Relaxed structures: Fm-3m Ag(110) on Pm-3n W(110)

3 cells of Ag(110) on 1 of W(110), with [1-1-2] along [001]; the film is strained by +0.7% and +0.7% in the plane and −0.4% along its normal. The learned potential PET-MAD placed the film on the substrate, for up to three pairs of terminations. DFT then relaxed up to 6 Å on each side of the interface, with the rest of the substrate held and the rest of the film rigid, and the same atoms of each slab alone.

The interface (Ag24W32), relaxed in r2SCAN+rVV10:
56
Lattice="5.037 0 0 0 7.1235 0 0 0 38.4" pbc="T T F"
W 1.268 1.779 6.895
W 3.787 1.777 6.894
W 2.517 4.515 7.582
W 0.004 6.162 7.583
W 0 3.604 8.367
W 2.523 7.077 8.366
W 0 0.848 9.353
W 2.519 2.713 9.354
W 1.259 5.341 10.225
W 3.778 5.343 10.228
W 2.518 0.884 11.104
W 5.037 2.677 11.104
W 0 0 12.002
W 2.519 3.562 12.002
W 0 4.452 12.892
W 2.519 6.233 12.892
W 1.259 1.781 13.782
W 3.778 1.781 13.782
W 2.519 4.452 14.673
W 0 6.233 14.673
W 2.514 0.005 15.566
W 0.005 3.557 15.566
W 5.03 0.891 16.484
W 2.526 2.671 16.484
W 1.26 5.343 17.339
W 3.778 5.343 17.33
W 2.509 0.874 18.249
W 0.01 2.689 18.249
W 5.008 0.02 19.181
W 2.548 3.543 19.181
W 0.008 4.611 19.924
W 2.51 6.076 19.923
Ag 1.258 1.783 21.019
Ag 2.865 4.086 21.824
Ag 4.684 6.606 21.822
Ag 3.784 1.788 22.965
Ag 0.389 4.108 22.956
Ag 2.127 6.598 22.952
Ag 1.267 1.796 24.344
Ag 2.932 4.188 24.535
Ag 4.632 6.53 24.535
Ag 3.785 1.799 25.873
Ag 0.434 4.15 25.887
Ag 2.096 6.571 25.886
Ag 1.266 1.8 27.335
Ag 2.945 4.175 27.335
Ag 4.624 6.549 27.335
Ag 3.787 1.804 28.747
Ag 0.429 4.179 28.747
Ag 2.108 6.553 28.747
Ag 1.267 1.803 30.245
Ag 2.946 4.177 30.245
Ag 4.625 6.551 30.245
Ag 3.784 1.803 31.548
Ag 0.426 4.178 31.548
Ag 2.105 6.552 31.548

The strained slab of Fm-3m Ag(110) alone (Ag24), relaxed in r2SCAN+rVV10:
24
Lattice="5.037 0 0 0 7.1235 0 0 0 23.04" pbc="T T F"
Ag 1.266 1.816 6.586
Ag 2.943 4.19 6.586
Ag 4.627 6.561 6.585
Ag 3.785 1.811 7.888
Ag 0.426 4.186 7.891
Ag 2.109 6.562 7.888
Ag 1.265 1.804 9.392
Ag 2.941 4.181 9.391
Ag 4.626 6.555 9.393
Ag 3.784 1.805 10.797
Ag 0.424 4.178 10.798
Ag 2.107 6.553 10.798
Ag 1.267 1.805 12.242
Ag 2.946 4.18 12.242
Ag 4.625 6.554 12.242
Ag 3.787 1.81 13.654
Ag 0.429 4.184 13.654
Ag 2.108 6.559 13.654
Ag 1.267 1.808 15.152
Ag 2.946 4.182 15.152
Ag 4.625 6.557 15.152
Ag 3.784 1.808 16.455
Ag 0.426 4.183 16.455
Ag 2.105 6.558 16.455

The interface (Ag24W32), relaxed in r2SCAN+rVV10:
56
Lattice="5.037 0 0 0 7.1235 0 0 0 38.4" pbc="T T F"
W 0.009 6.944 6.703
W 2.532 6.503 7.381
W 0.01 4.253 7.565
W 1.265 1.752 8.401
W 3.783 1.754 8.401
W 2.521 4.447 8.983
W 0.005 6.198 9.106
W 0.002 3.551 10.08
W 2.521 7.099 10.052
W 5.035 0.864 10.944
W 2.517 2.703 10.923
W 1.261 5.332 11.791
W 3.777 5.334 11.793
W 2.519 0.89 12.697
W 0 2.671 12.697
W 0 0 13.588
W 2.519 3.562 13.588
W 0 4.452 14.478
W 2.519 6.233 14.478
W 1.256 1.762 15.395
W 3.781 1.768 15.39
W 2.528 4.435 16.253
W 0.007 6.259 16.267
W 0.013 3.56 17.13
W 2.523 0.003 17.154
W 5.012 0.887 18.14
W 2.512 2.622 18.059
W 1.287 5.338 18.825
W 3.761 5.312 18.805
W 0.012 2.862 19.752
W 2.239 0.84 19.884
W 2.53 3.286 20.643
Ag 0.076 5.107 21.278
Ag 4.594 0.906 21.599
Ag 2.598 5.961 21.771
Ag 2.044 1.45 22.902
Ag 3.742 3.718 23.211
Ag 0.445 6.26 23.568
Ag 4.558 1.466 24.62
Ag 1.26 3.755 24.553
Ag 2.956 6.156 24.674
Ag 2.055 1.405 26.007
Ag 3.769 3.772 26.087
Ag 0.417 6.14 26.215
Ag 4.6 1.396 27.527
Ag 1.242 3.771 27.527
Ag 2.921 6.145 27.527
Ag 2.084 1.4 28.939
Ag 3.763 3.775 28.939
Ag 0.405 6.149 28.939
Ag 4.601 1.399 30.438
Ag 1.243 3.773 30.438
Ag 2.922 6.147 30.438
Ag 2.081 1.399 31.74
Ag 3.76 3.774 31.74
Ag 0.402 6.148 31.74
